Relaxed structures from a DFT study of SiCl3CH2CHCH2 adsorbed on Ni-terminated δ-Ni2Si(100) (axes b < a < c)

They can include metastable forms and reference structures, such as a clean host or a free molecule. Learned potentials proposed many of the starting structures, and made any amorphous part.

A slab (C3Cl3H5Ni48Si25), relaxed in rev-vdW-DF2 with the first 32 atoms held:
84
Lattice="10.2355 0 0 -0.551 10.2207 0 0 0 25" pbc="T T F"
Ni 0.311 1.679 6
Ni 7.85 4.234 6
Ni 5.154 6.789 6
Ni 2.457 9.344 6
Ni 4.737 0.949 6.646
Ni 2.041 3.504 6.646
Ni 9.58 6.059 6.646
Ni 6.883 8.614 6.646
Si 9.008 0.055 6.872
Si 6.311 2.61 6.872
Si 3.615 5.165 6.872
Si 0.918 7.72 6.872
Si 2.542 1.332 7.232
Si -0.155 3.887 7.232
Si 7.384 6.443 7.232
Si 4.687 8.998 7.232
Ni 8.507 2.226 7.459
Ni 5.81 4.782 7.459
Ni 3.114 7.337 7.459
Ni 0.417 9.892 7.459
Ni 6.777 0.401 8.104
Ni 4.081 2.956 8.104
Ni 1.384 5.511 8.104
Ni 8.923 8.067 8.104
Ni 0.762 2.154 8.508
Ni 8.3 4.709 8.508
Ni 5.604 7.264 8.508
Ni 2.907 9.819 8.508
Ni 9.268 0.329 9.154
Ni 6.571 2.884 9.154
Ni 3.874 5.439 9.154
Ni 1.178 7.994 9.154
Si 5.002 1.216 9.329
Si 2.304 3.775 9.302
Si 9.832 6.342 9.324
Si 7.141 8.888 9.345
Si 8.734 2.463 9.788
Si 6.033 5.018 9.785
Si 3.33 7.568 9.798
Si 0.642 10.128 9.791
Ni 2.779 1.574 9.901
Ni 0.082 4.14 9.879
Ni 7.613 6.691 9.925
Ni 4.92 9.241 9.924
Ni 7.203 0.841 10.537
Ni 9.334 8.517 10.535
Ni 4.497 3.373 10.574
Ni 1.777 5.944 10.601
Ni 7.891 4.275 11.043
Ni 5.187 6.835 11.042
Ni 2.494 9.378 11.05
Ni 0.348 1.71 11.057
Ni 2.021 3.478 11.517
Ni 9.566 6.04 11.548
Ni 4.714 0.925 11.557
Ni 6.863 8.596 11.576
Si 2.531 1.32 12.218
Ni 8.483 2.204 12.23
Si 6.246 2.538 12.218
Si -0.166 3.882 12.167
Ni 5.79 4.763 12.205
Si 3.543 5.095 12.16
Ni 3.088 7.308 12.244
Si 0.851 7.633 12.24
Ni 0.394 9.856 12.233
Si 7.375 6.428 12.254
Si 4.668 8.983 12.256
Si 8.391 10.208 12.296
Ni 6.736 0.367 12.89
Ni 8.891 8.025 12.887
Ni 4.04 2.936 12.951
Ni 1.372 5.437 13.037
H 0.725 2.619 14.397
C 0.732 4.761 14.927
H 9.931 5.108 14.983
C 1.727 5.738 15.034
Cl 4.228 3.122 15.24
H 1.45 6.777 15.223
C 0.882 3.285 15.264
H 2.756 5.478 15.291
H 0.074 3.008 15.971
Cl 2.285 0.584 16.143
Si 2.389 2.63 16.132
Cl 2.543 3.33 18.052

A slab (C3Cl3H5Ni48Si25), relaxed in rev-vdW-DF2 with the first 32 atoms held:
84
Lattice="10.2355 0 0 -0.551 10.2207 0 0 0 25" pbc="T T F"
Ni 0.311 1.679 6
Ni 7.85 4.234 6
Ni 5.154 6.789 6
Ni 2.457 9.344 6
Ni 4.737 0.949 6.646
Ni 2.041 3.504 6.646
Ni 9.58 6.059 6.646
Ni 6.883 8.614 6.646
Si 9.008 0.055 6.872
Si 6.311 2.61 6.872
Si 3.615 5.165 6.872
Si 0.918 7.72 6.872
Si 2.542 1.332 7.232
Si -0.155 3.887 7.232
Si 7.384 6.443 7.232
Si 4.687 8.998 7.232
Ni 8.507 2.226 7.459
Ni 5.81 4.782 7.459
Ni 3.114 7.337 7.459
Ni 0.417 9.892 7.459
Ni 6.777 0.401 8.104
Ni 4.081 2.956 8.104
Ni 1.384 5.511 8.104
Ni 8.923 8.067 8.104
Ni 0.762 2.154 8.508
Ni 8.3 4.709 8.508
Ni 5.604 7.264 8.508
Ni 2.907 9.819 8.508
Ni 9.268 0.329 9.154
Ni 6.571 2.884 9.154
Ni 3.874 5.439 9.154
Ni 1.178 7.994 9.154
Si 4.994 1.234 9.329
Si 2.301 3.78 9.342
Si 9.846 6.331 9.346
Si 7.149 8.888 9.313
Si 6.065 5.047 9.693
Si 8.722 2.471 9.801
Si 3.349 7.57 9.799
Si 0.647 10.136 9.787
Ni 2.793 1.601 9.924
Ni 0.073 4.127 9.93
Ni 7.627 6.69 9.906
Ni 4.921 9.249 9.882
Ni 1.782 5.959 10.526
Ni 7.185 0.815 10.576
Ni 4.603 3.514 10.629
Ni 9.339 8.484 10.575
Ni 0.353 1.726 11.041
Ni 2.502 9.391 11.035
Ni 7.732 4.263 11.093
Ni 5.185 6.661 11.096
Ni 6.818 8.556 11.523
Ni 4.723 0.943 11.557
Ni 2.037 3.484 11.568
Ni 9.531 5.996 11.574
Ni 8.481 2.198 12.213
Si 6.245 2.563 12.199
Si 3.586 5.098 12.208
Si 7.344 6.403 12.205
Ni 3.071 7.307 12.213
Si 4.646 8.975 12.169
Ni 0.399 9.864 12.202
Si 8.382 10.195 12.15
Si 2.537 1.322 12.254
Si -0.17 3.855 12.263
Si 0.826 7.628 12.256
Ni 5.814 4.783 12.838
Ni 6.737 0.335 12.947
Ni 4.047 2.918 12.937
Ni 1.361 5.455 12.878
Ni 8.852 8.036 12.931
H 5.19 7.404 14.144
C 6.321 5.6 14.695
C 5.601 4.386 14.832
H 7.407 5.537 14.82
C 5.668 6.934 15.029
H 6.151 3.475 15.08
H 4.567 4.42 15.19
Cl 8.779 8.056 15.239
Cl 6.168 10.182 15.274
H 4.849 6.792 15.759
Si 6.768 8.233 15.785
Cl 6.75 8.177 17.836

A slab (C3Cl3H5Ni48Si25), relaxed in rev-vdW-DF2 with the first 32 atoms held:
84
Lattice="10.2355 0 0 -0.551 10.2207 0 0 0 25" pbc="T T F"
Ni 0.311 1.679 6
Ni 7.85 4.234 6
Ni 5.154 6.789 6
Ni 2.457 9.344 6
Ni 4.737 0.949 6.646
Ni 2.041 3.504 6.646
Ni 9.58 6.059 6.646
Ni 6.883 8.614 6.646
Si 9.008 0.055 6.872
Si 6.311 2.61 6.872
Si 3.615 5.165 6.872
Si 0.918 7.72 6.872
Si 2.542 1.332 7.232
Si -0.155 3.887 7.232
Si 7.384 6.443 7.232
Si 4.687 8.998 7.232
Ni 8.507 2.226 7.459
Ni 5.81 4.782 7.459
Ni 3.114 7.337 7.459
Ni 0.417 9.892 7.459
Ni 6.777 0.401 8.104
Ni 4.081 2.956 8.104
Ni 1.384 5.511 8.104
Ni 8.923 8.067 8.104
Ni 0.762 2.154 8.508
Ni 8.3 4.709 8.508
Ni 5.604 7.264 8.508
Ni 2.907 9.819 8.508
Ni 9.268 0.329 9.154
Ni 6.571 2.884 9.154
Ni 3.874 5.439 9.154
Ni 1.178 7.994 9.154
Si 4.99 1.226 9.32
Si 2.299 3.775 9.343
Si 9.846 6.329 9.322
Si 7.143 8.892 9.319
Si 8.731 2.458 9.787
Si 6.036 5.024 9.788
Si 3.339 7.575 9.788
Si 0.634 10.121 9.791
Ni 2.77 1.576 9.923
Ni 0.079 4.131 9.922
Ni 7.623 6.693 9.892
Ni 4.92 9.247 9.901
Ni 4.495 3.409 10.534
Ni 1.814 5.943 10.531
Ni 7.175 0.836 10.577
Ni 9.326 8.488 10.611
Ni 0.358 1.725 11.036
Ni 7.89 4.27 11.046
Ni 2.494 9.384 11.048
Ni 5.188 6.836 11.053
Ni 4.713 0.93 11.545
Ni 9.563 6.041 11.545
Ni 6.862 8.596 11.544
Ni 2.025 3.483 11.576
Ni 8.495 2.195 12.211
Si 6.251 2.551 12.188
Ni 5.783 4.761 12.23
Si 7.377 6.421 12.18
Ni 3.084 7.31 12.228
Si 0.846 7.658 12.207
Si 4.672 8.993 12.212
Ni 0.394 9.88 12.217
Si 8.383 10.189 12.214
Si 2.535 1.318 12.26
Si -0.168 3.873 12.251
Si 3.548 5.095 12.297
Ni 4.056 2.915 12.888
Ni 1.346 5.479 12.882
Ni 6.735 0.38 12.96
Ni 8.857 8 13.042
H 6.272 7.461 14.449
C 9.339 7.448 14.98
C 8.233 8.296 15.016
H 9.217 6.37 15.114
H 0.105 7.842 15.162
H 8.427 9.36 15.186
Cl 6.624 0.709 15.26
C 6.833 7.792 15.339
Cl 3.76 8.598 15.928
H 6.877 6.919 16.016
Si 5.741 9.055 16.152
Cl 6.165 9.325 18.138

A slab (C3Cl3H5Ni48Si25), relaxed in rev-vdW-DF2 with the first 32 atoms held:
84
Lattice="10.2355 0 0 -0.551 10.2207 0 0 0 25" pbc="T T F"
Ni 0.311 1.679 6
Ni 7.85 4.234 6
Ni 5.154 6.789 6
Ni 2.457 9.344 6
Ni 4.737 0.949 6.646
Ni 2.041 3.504 6.646
Ni 9.58 6.059 6.646
Ni 6.883 8.614 6.646
Si 9.008 0.055 6.872
Si 6.311 2.61 6.872
Si 3.615 5.165 6.872
Si 0.918 7.72 6.872
Si 2.542 1.332 7.232
Si -0.155 3.887 7.232
Si 7.384 6.443 7.232
Si 4.687 8.998 7.232
Ni 8.507 2.226 7.459
Ni 5.81 4.782 7.459
Ni 3.114 7.337 7.459
Ni 0.417 9.892 7.459
Ni 6.777 0.401 8.104
Ni 4.081 2.956 8.104
Ni 1.384 5.511 8.104
Ni 8.923 8.067 8.104
Ni 0.762 2.154 8.508
Ni 8.3 4.709 8.508
Ni 5.604 7.264 8.508
Ni 2.907 9.819 8.508
Ni 9.268 0.329 9.154
Ni 6.571 2.884 9.154
Ni 3.874 5.439 9.154
Ni 1.178 7.994 9.154
Si 5.003 1.216 9.331
Si 2.299 3.776 9.3
Si 9.832 6.338 9.331
Si 7.141 8.889 9.343
Si 8.733 2.465 9.79
Si 6.037 5.015 9.787
Si 3.336 7.573 9.784
Si 0.642 10.132 9.787
Ni 2.78 1.579 9.897
Ni 0.077 4.136 9.899
Ni 7.614 6.692 9.924
Ni 4.923 9.243 9.928
Ni 7.204 0.845 10.54
Ni 9.335 8.517 10.533
Ni 4.502 3.372 10.576
Ni 1.773 5.943 10.591
Ni 7.893 4.277 11.048
Ni 5.198 6.832 11.039
Ni 2.495 9.392 11.039
Ni 0.343 1.711 11.056
Ni 2.013 3.484 11.518
Ni 4.716 0.932 11.561
Ni 9.564 6.028 11.559
Ni 6.866 8.601 11.575
Si 3.557 5.098 12.104
Si 2.523 1.322 12.203
Ni 8.484 2.211 12.234
Si 6.242 2.539 12.248
Si -0.147 3.877 12.216
Ni 5.796 4.763 12.22
Ni 3.093 7.32 12.197
Si 0.85 7.64 12.208
Ni 0.395 9.858 12.23
Si 7.377 6.433 12.254
Si 4.674 8.988 12.258
Si 8.393 10.213 12.288
Ni 6.74 0.368 12.895
Ni 4.031 2.944 12.946
Ni 8.894 8.028 12.883
Ni 1.403 5.477 13.033
H 3.867 6.55 14.659
C 0.945 4.92 14.966
C 1.765 6.051 15.006
H -0.135 5.037 15.082
H 1.26 7.019 15.1
Cl 3.805 2.779 15.225
H 1.334 3.922 15.175
C 3.22 6.117 15.442
Cl 6.145 5.012 16.012
Si 4.133 4.648 16.135
H 3.289 6.827 16.292
Cl 3.61 4.319 18.093

A slab (C3Cl3H5Ni48Si25), relaxed in rev-vdW-DF2 with the first 32 atoms held:
84
Lattice="10.2355 0 0 -0.551 10.2207 0 0 0 25" pbc="T T F"
Ni 0.311 1.679 6
Ni 7.85 4.234 6
Ni 5.154 6.789 6
Ni 2.457 9.344 6
Ni 4.737 0.949 6.646
Ni 2.041 3.504 6.646
Ni 9.58 6.059 6.646
Ni 6.883 8.614 6.646
Si 9.008 0.055 6.872
Si 6.311 2.61 6.872
Si 3.615 5.165 6.872
Si 0.918 7.72 6.872
Si 2.542 1.332 7.232
Si -0.155 3.887 7.232
Si 7.384 6.443 7.232
Si 4.687 8.998 7.232
Ni 8.507 2.226 7.459
Ni 5.81 4.782 7.459
Ni 3.114 7.337 7.459
Ni 0.417 9.892 7.459
Ni 6.777 0.401 8.104
Ni 4.081 2.956 8.104
Ni 1.384 5.511 8.104
Ni 8.923 8.067 8.104
Ni 0.762 2.154 8.508
Ni 8.3 4.709 8.508
Ni 5.604 7.264 8.508
Ni 2.907 9.819 8.508
Ni 9.268 0.329 9.154
Ni 6.571 2.884 9.154
Ni 3.874 5.439 9.154
Ni 1.178 7.994 9.154
Si 2.308 3.777 9.346
Si 9.844 6.334 9.294
Si 7.141 8.901 9.337
Si 5.002 1.223 9.354
Si 0.664 10.153 9.699
Si 8.741 2.453 9.803
Si 6.044 5.029 9.788
Si 3.328 7.578 9.795
Ni 2.781 1.58 9.92
Ni 0.078 4.125 9.898
Ni 7.642 6.72 9.892
Ni 4.911 9.237 9.935
Ni 7.175 0.848 10.529
Ni 4.5 3.394 10.526
Ni 1.802 5.914 10.577
Ni 9.43 8.638 10.699
Ni 7.882 4.271 11.048
Ni 5.202 6.834 11.037
Ni 0.347 1.56 11.095
Ni 2.348 9.382 11.091
Ni 9.561 6.044 11.501
Ni 4.711 0.889 11.579
Ni 1.969 3.457 11.569
Ni 6.889 8.592 11.561
Si 2.522 1.3 12.212
Ni 8.469 2.185 12.21
Si -0.2 3.868 12.208
Ni 5.76 4.739 12.216
Si 7.355 6.4 12.18
Ni 3.095 7.304 12.195
Si 0.848 7.688 12.153
Si 6.23 2.518 12.292
Si 3.513 5.075 12.254
Si 4.684 8.962 12.267
Si 8.439 10.191 12.276
Ni 0.462 9.899 12.829
Ni 6.764 0.341 12.89
Ni 4.027 2.905 12.869
Ni 1.305 5.497 12.953
Ni 8.867 7.952 12.993
H 2.763 0.366 14.661
H 0.56 1.397 14.686
H 2.42 8.064 14.656
C 0.635 0.311 14.775
C 1.34 9.928 14.757
H 9.448 10.041 15.21
Cl 1.121 5.417 15.276
Cl 8.738 7.514 15.261
C 1.729 8.592 15.344
Si 0.484 7.315 15.891
H 2.31 8.78 16.271
Cl 0.365 7.224 17.941
